Relaxed structures: InAs0.9375Sb0.0625/AlAs0.0625Sb0.9375 on GaSb(001)

Each layer is strained to the substrate's lattice, and an alloy is one quasirandom cell.

A superlattice of the two layers (Al24As25In24Sb23), relaxed in r2SCAN:
96
Lattice="8.6394 0 0 0 8.6394 0 0 0 36.8197" pbc="T T T"
In 0.027 4.323 0.743
In 4.293 4.32 0.745
In 4.319 -0.001 0.789
In 0 8.636 0.788
As 6.478 4.324 2.25
As 2.161 4.324 2.301
As 2.161 8.635 2.31
As 6.478 8.635 2.304
In 2.169 2.161 3.818
In 6.47 2.172 3.802
In 2.162 6.478 3.834
In 6.478 6.468 3.818
As 4.323 2.164 5.349
As 8.635 2.164 5.307
As 4.324 6.475 5.356
As 8.636 6.476 5.35
In 8.637 0.023 6.845
In 4.322 0.001 6.88
In 4.32 4.318 6.885
In 8.639 4.297 6.85
As 2.142 0.022 8.389
As 6.497 0.022 8.389
As 2.142 4.298 8.39
As 6.497 4.298 8.39
In 2.071 6.477 9.876
In 6.569 6.479 9.87
In 2.156 2.162 9.96
In 6.483 2.16 9.955
As 4.324 2.165 11.493
As 8.635 2.164 11.492
Sb 4.324 6.476 11.496
As 8.636 6.475 11.494
In 8.638 0.005 13.018
In 8.628 4.314 13.036
In 4.321 0.091 13.108
In 4.332 4.229 13.125
As 2.136 0.019 14.578
As 6.503 0.019 14.589
As 2.137 4.301 14.584
As 6.503 4.3 14.64
In 2.134 2.158 16.119
In 2.159 6.481 16.08
In 6.481 6.506 16.126
In 6.505 2.132 16.165
As 4.296 6.5 17.65
As 0.024 2.139 17.707
As 4.296 2.138 17.657
As 0.024 6.501 17.657
Al 0.013 4.33 18.923
Al 4.307 4.321 18.905
Al 0.101 8.63 19.011
Al 4.22 8.638 18.994
Sb 6.475 4.324 20.444
As 2.165 8.636 20.442
Sb 6.475 8.635 20.444
Sb 2.165 4.324 20.463
Al 2.162 2.051 21.894
Al 2.164 6.589 21.901
Al 6.478 2.156 21.984
Al 6.476 6.483 21.992
Sb 0.022 2.143 23.497
Sb 4.298 2.143 23.5
Sb 0.022 6.497 23.5
Sb 4.297 6.497 23.507
Al 0.016 4.319 25.046
Al 4.303 4.318 25.049
Al 0 0.001 25.07
Al 4.32 0.002 25.073
Sb 2.159 0.001 26.619
Sb 6.481 0.001 26.62
Sb 2.159 4.319 26.618
Sb 6.48 4.319 26.617
Al 6.48 2.145 28.189
Al 2.159 2.16 28.168
Al 2.159 6.48 28.167
Al 6.48 6.494 28.188
Sb 0.016 2.139 29.738
Sb 4.304 2.139 29.735
Sb 0.016 6.5 29.735
Sb 4.304 6.5 29.735
Al 4.216 0.001 31.335
Al 0.005 4.321 31.252
Al 4.315 4.319 31.251
Al 0.104 8.638 31.336
As 2.16 0 32.781
Sb 6.479 -0.001 32.785
Sb 2.16 4.32 32.801
Sb 6.479 4.321 32.797
Al 2.16 2.047 34.241
Al 2.165 6.592 34.243
Al 6.48 2.152 34.34
Al 6.473 6.488 34.343
Sb 0.027 2.136 35.829
Sb 4.293 2.136 35.826
Sb 0.026 6.503 35.822
Sb 4.291 6.502 35.833
